Relaxed point defects in Re3Al2Si4 (Fmmm)

Each is one defect in a periodic cell, named by the atoms that it adds and removes. Nearby atoms may have rearranged, and its site needn't be the most stable one. Unless it was free, the lattice is the bulk crystal's, which may come from another functional.

One interstitial H atom (Al8HRe12Si16), relaxed in r2SCAN with the lattice free:
37
Lattice="0 -0.0001 -7.8159 4.376 6.7093 -19.5396 9.0914 -0.2273 0.0001" pbc="T T T"
Si 4.458 4.436 -20.822
Si 8.995 4.357 -20.816
Re 11.284 4.191 -19.522
Re 6.751 4.287 -19.522
Re 9.078 6.48 -19.522
Re 4.503 6.558 -19.522
Si 4.458 4.436 -18.223
Si 8.995 4.356 -18.228
Si 11.262 4.346 -16.905
Si 6.707 4.479 -16.913
Re 8.969 4.292 -15.614
Re 4.405 4.395 -15.614
Si 8.949 2.074 -14.32
Si 11.262 4.347 -14.323
Si 6.707 4.479 -14.316
Si 6.693 2.129 -13.019
Si 2.15 2.243 -13.006
Re 8.976 2.162 -11.706
Re 4.429 2.259 -11.706
Si 6.693 2.129 -10.394
Si 2.15 2.243 -10.406
Si 8.948 2.074 -9.092
Si 4.376 2.091 -9.048
H 7.998 0.717 -7.797
Re 6.578 2.374 -7.798
Re 2.019 2.46 -7.798
Al 6.893 -0.126 -6.512
Al 2.389 0.039 -6.544
Si 4.375 2.092 -6.548
Al 4.608 -0.105 -5.182
Al 0.075 0.008 -5.183
Re 6.861 -0.117 -3.891
Re 2.318 -0.012 -3.89
Al 4.608 -0.105 -2.599
Al 0.075 0.008 -2.599
Al 6.893 -0.126 -1.269
Al 2.388 0.039 -1.237
